Relaxed crystal structures

RhHg2 (P4/mmm), relaxed in PBE:
{"group": "P4/mmm", "cell": {"a": 4.647, "c": 3.051}, "sites": [["Rh", "1a", 0, 0, 0], ["Hg", "2e", 0, 0.5, 0.5]]}

Rh2GaAl (P4/mmm), relaxed in r2SCAN:
{"group": "P4/mmm", "cell": {"a": 2.991, "c": 5.971}, "sites": [["Al", "1a", 0, 0, 0], ["Ga", "1b", 0, 0, 0.5], ["Rh", "2h", 0.5, 0.5, 0.2489]]}

RhIr3Al4 (P4/mmm), relaxed in r2SCAN:
{"group": "P4/mmm", "cell": {"a": 2.988, "c": 11.963}, "sites": [["Rh", "1a", 0, 0, 0], ["Ir", "1b", 0, 0, 0.5], ["Ir", "2g", 0, 0, 0.2492], ["Al", "2h", 0.5, 0.5, 0.1226], ["Al", "2h", 0.5, 0.5, 0.3742]]}

RhIr2PtAl4 (P4/mmm), relaxed in r2SCAN:
{"group": "P4/mmm", "cell": {"a": 3.041, "c": 11.771}, "sites": [["Rh", "1a", 0, 0, 0], ["Pt", "1b", 0, 0, 0.5], ["Ir", "2g", 0, 0, 0.25], ["Al", "2h", 0.5, 0.5, 0.1223], ["Al", "2h", 0.5, 0.5, 0.3729]]}

RhIr3Al4 (P4/mmm), relaxed in r2SCAN:
{"group": "P4/mmm", "cell": {"a": 4.228, "c": 5.977}, "sites": [["Rh", "1a", 0, 0, 0], ["Ir", "1b", 0, 0, 0.5], ["Ir", "1c", 0.5, 0.5, 0], ["Ir", "1d", 0.5, 0.5, 0.5], ["Al", "4i", 0, 0.5, 0.2482]]}

OsRhIr2Al4 (P4/mmm), relaxed in PBE:
{"group": "P4/mmm", "cell": {"a": 4.261, "c": 6.014}, "sites": [["Rh", "1a", 0, 0, 0], ["Ir", "1b", 0, 0, 0.5], ["Ir", "1c", 0.5, 0.5, 0], ["Os", "1d", 0.5, 0.5, 0.5], ["Al", "4i", 0, 0.5, 0.2541]]}

RhIr3Al4 (P4/mmm), relaxed in r2SCAN:
{"group": "P4/mmm", "cell": {"a": 5.982, "c": 2.985}, "sites": [["Rh", "1a", 0, 0, 0], ["Ir", "1c", 0.5, 0.5, 0], ["Ir", "2f", 0, 0.5, 0], ["Al", "4k", 0.2485, 0.2485, 0.5]]}
